Relaxed crystal structures

CaSc2O4 (Cmcm), no spin, relaxed in r2SCAN:
{"group": "Cmcm", "cell": {"a": 3.111, "b": 10.277, "c": 10.363}, "sites": [["Ca", "4c", 0, 0.1122, 0.25], ["Sc", "8f", 0, 0.3663, 0.0724], ["O", "4a", 0, 0, 0], ["O", "4c", 0, 0.4505, 0.25], ["O", "8f", 0, 0.2657, 0.61]]}

Ti5NbO12 (C2/m), relaxed in r2SCAN:
{"group": "C2/m", "cell": {"a": 8.843, "b": 6.575, "c": 7.188, "beta": 113.24}, "sites": [["Ti", "2a", 0, 0, 0], ["Ti", "4i", 0.3377, 0, 0.3268], ["Ti", "4i", 0.3385, 0, 0.8374], ["Nb", "2c", 0, 0, 0.5], ["O", "4g", 0, 0.3044, 0], ["O", "4i", 0.1021, 0, 0.2958], ["O", "4i", 0.2311, 0, 0.0349], ["O", "4i", 0.4341, 0, 0.6289], ["O", "8j", 0.1682, 0.1973, 0.6681]]}

Ba3Ti2O7 (I4/mmm), no spin, relaxed in r2SCAN:
{"group": "I4/mmm", "cell": {"a": 4.004, "c": 21.34}, "sites": [["Ba", "2a", 0, 0, 0], ["Ba", "4e", 0, 0, 0.1833], ["Ti", "4e", 0, 0, 0.405], ["O", "2b", 0, 0, 0.5], ["O", "4e", 0, 0, 0.3142], ["O", "8g", 0, 0.5, 0.0945]]}

Ca4Ti4O11 (Pm), relaxed in r2SCAN:
{"group": "Pm", "cell": {"a": 5.467, "b": 7.64, "c": 5.375, "beta": 90.04}, "sites": [["Ca", "1a", 0.458, 0, 0.492], ["Ca", "1a", 0.9643, 0, 0.0155], ["Ca", "1b", 0.5461, 0.5, 0.5232], ["Ca", "1b", 0.039, 0.5, 0.9923], ["Ti", "2c", 0.5023, 0.2599, 0.0122], ["Ti", "2c", 0.0038, 0.2469, 0.5034], ["O", "1a", 0.0254, 0, 0.5875], ["O", "1b", 0.4811, 0.5, 0.0924], ["O", "1b", 0.9817, 0.5, 0.4297], ["O", "2c", 0.2183, 0.2029, 0.2132], ["O", "2c", 0.7849, 0.2824, 0.7952], ["O", "2c", 0.7145, 0.2009, 0.2876], ["O", "2c", 0.2933, 0.2862, 0.718]]}
